Relaxed structures: β-Al0.5Ga1.5O3/β-Al1.5In0.25Ga0.25O3 on β-Al1.5Ga0.5O3(−201)

Each layer is strained to the substrate's lattice, and an alloy is one ordered cell. In a superlattice, the layers' middles were held while the interfaces relaxed.

A superlattice of the two layers (Al24Ga21In3O72), relaxed in r2SCAN:
120
Lattice="14.3252 0 0 0 2.942 0 5.8168 0 28.1903" pbc="T T T"
O 3.225 0 0.954
O 12.665 0 1.048
O 5.551 1.471 0.964
O 10.3 1.471 0.973
O 8.023 0 1.207
O 0.897 1.471 1.256
Ga 14.314 0 1.847
Ga 7.16 1.471 1.842
Ga 3.364 0 2.806
Ga 10.532 1.471 2.837
O 9.657 0 3.48
O 2.526 1.471 3.484
O 5.012 0 3.609
O 14.418 0 3.716
O 7.37 1.471 3.7
O 12.137 1.471 3.725
Al 8.277 0 4.707
Al 12.758 0 4.711
Ga 1.072 1.471 4.743
Ga 5.63 1.471 4.676
O 6.616 0 5.704
O 8.886 1.471 5.704
O 13.665 1.471 5.735
O 1.691 0 5.811
O 11.377 0 5.938
O 4.2 1.471 5.965
Ga 3.331 0 6.601
Ga 10.5 1.471 6.563
Ga 6.739 0 7.553
Ga 13.895 1.471 7.591
O 13.018 0 8.216
O 5.87 1.471 8.189
O 8.378 0 8.344
O 10.73 1.471 8.42
O 3.454 0 8.45
O 15.509 1.471 8.451
Al 11.613 0 9.405
Al 16.118 0 9.448
Ga 4.432 1.471 9.435
Ga 8.998 1.471 9.411
O 9.956 0 10.427
O 2.71 1.471 10.408
O 12.211 1.471 10.399
O 5.026 0 10.565
O 14.744 0 10.666
O 7.529 1.471 10.664
Ga 13.823 1.471 11.214
Ga 6.691 0 11.344
Ga 3.146 1.471 12.21
Ga 10.033 0 12.281
O 16.609 0 12.833
O 9.158 1.471 12.903
O 13.878 1.471 13.056
O 6.924 0 13.189
O 11.611 0 13.158
O 4.7 1.471 13.162
In 14.986 0 14.12
Al 5.288 0 14.164
Al 7.836 1.471 14.171
Ga 12.208 1.471 14.228
O 8.45 0 15.177
O 6.2 1.471 15.158
O 13.13 0 15.293
O 3.872 0 15.356
O 15.608 1.471 15.425
O 10.744 1.471 15.465
Al 9.991 0 16.024
Ga 17.312 1.471 15.968
Al 6.461 1.471 16.932
Al 13.377 0 17.076
O 5.664 0 17.468
O 12.566 1.471 17.599
O 10.247 0 17.803
O 7.985 1.471 17.798
O 17.211 1.471 17.803
O 14.89 0 17.955
In 4.031 0 18.826
Al 8.628 0 18.797
Al 11.178 1.471 18.794
Al 15.544 1.471 18.91
O 11.803 0 19.821
O 9.541 1.471 19.784
O 16.451 0 19.939
O 7.224 0 20
O 4.666 1.471 20.107
O 14.141 1.471 20.128
Ga 6.373 1.471 20.648
Al 13.362 0 20.664
Al 9.811 1.471 21.566
Al 16.716 0 21.725
O 9.006 0 22.111
O 15.923 1.471 22.276
O 13.596 0 22.464
O 6.245 1.471 22.479
O 11.321 1.471 22.469
O 18.236 0 22.619
In 7.408 0 23.52
Al 11.98 0 23.454
Al 14.535 1.471 23.498
Al 18.89 1.471 23.573
O 15.175 0 24.474
O 12.88 1.471 24.515
O 5.501 0 24.614
O 10.566 0 24.654
O 8.055 1.471 24.807
O 17.516 1.471 24.823
Al 16.712 0 25.326
Ga 9.77 1.471 25.373
Al 12.974 1.471 26.338
Al 5.813 0 26.393
O 12.138 0 26.891
O 19.349 1.471 26.956
O 16.835 0 27.127
O 7.379 0 27.232
O 9.801 1.471 27.218
O 14.521 1.471 27.174
Al 10.736 0 28.184
Al 15.2 0 28.151
Al 8.07 1.471 28.159
Ga 17.844 1.471 28.158
